Relaxed surfaces of BiNbO4 (Pnna)

Miller indices refer to the conventional cell with roughly a = 5.7 Å, b = 11.7 Å, c = 5.0 Å. A slab's termination, or an adsorbate's site, needn't be the most stable one. Unless it was free, the lattice is the bulk crystal's, which may come from another functional.

A (001) slab (12 Bi, 12 Nb and 48 O atoms), relaxed in r2SCAN:
72
Lattice="5.7101 0 0 0 11.728 0 0 0 29.8683" pbc="T T F"
O 2.213 8.309 7.296
O 5.195 2.196 7.487
Bi 4.197 4.024 7.651
O 2.607 2.292 7.808
O 0.625 4.471 7.855
Bi 4.273 0.435 8.626
Nb 1.098 2.862 8.685
Nb 2.124 8.725 8.969
O 2.212 10.627 9.235
O 0.399 1.185 9.578
O 4.551 3.63 9.727
O 0.66 7.966 9.839
O 3.62 8.027 9.93
O 1.835 3.61 10.243
O 3.285 1.167 10.343
O 5.225 10.499 10.263
Bi 1.385 11.619 10.937
Nb 4.904 8.812 11.138
Nb 3.624 2.936 11.268
Bi 1.407 5.826 11.319
O 5.26 7.023 12.036
O 3.347 4.689 12.09
O 0.868 9.394 12.303
O 4.968 2.314 12.373
O 3.696 9.455 12.408
O 2.127 2.211 12.51
O 0.497 4.695 12.906
O 2.402 7.011 12.876
Bi 4.298 5.918 13.551
Nb 0.863 2.925 13.7
Nb 2.022 8.778 13.653
Bi 4.264 0.003 13.845
O 0.463 1.159 14.522
O 2.376 10.589 14.457
O 4.892 3.524 14.938
O 0.818 8.204 14.93
O 3.686 8.171 14.866
O 2.024 3.557 15.002
O 5.247 10.569 15.346
O 3.334 1.139 15.411
Bi 1.447 11.725 16.023
Nb 3.688 2.95 16.215
Nb 4.847 8.803 16.168
Bi 1.412 5.81 16.318
O 3.308 4.717 16.992
O 5.213 7.033 16.962
O 3.584 9.517 17.359
O 2.015 2.273 17.461
O 0.743 9.414 17.496
O 4.842 2.334 17.565
O 0.45 4.705 17.832
O 2.363 7.039 17.778
Bi 4.303 5.902 18.55
Nb 2.086 8.792 18.6
Nb 0.806 2.916 18.73
Bi 4.325 0.109 18.931
O 2.426 10.561 19.526
O 0.485 1.229 19.606
O 3.875 8.118 19.625
O 2.09 3.701 19.938
O 5.05 3.762 20.03
O 1.159 8.098 20.141
O 5.311 10.543 20.29
O 3.498 1.101 20.634
Nb 3.587 3.003 20.899
Nb 4.612 8.866 21.183
Bi 1.437 11.293 21.242
O 5.085 7.257 22.014
O 3.103 9.436 22.06
Bi 1.513 7.704 22.217
O 0.515 9.532 22.381
O 3.498 3.419 22.572
